Relaxed crystal structures

FeNiPd (Imm2), relaxed in r2SCAN:
{"group": "Imm2", "cell": {"a": 2.735, "b": 3.342, "c": 8.31}, "sites": [["Fe", "2a", 0, 0, 0], ["Ni", "2a", 0, 0, 0.359], ["Pd", "2a", 0, 0, 0.679]]}

FeNiAs (P-62m), relaxed in r2SCAN:
{"group": "P-62m", "cell": {"a": 6.08, "c": 3.621}, "sites": [["Ni", "3f", 0.252, 0, 0], ["Fe", "3g", 0.5907, 0, 0.5], ["As", "2c", "1/3", "2/3", 0], ["As", "1b", 0, 0, 0.5]]}
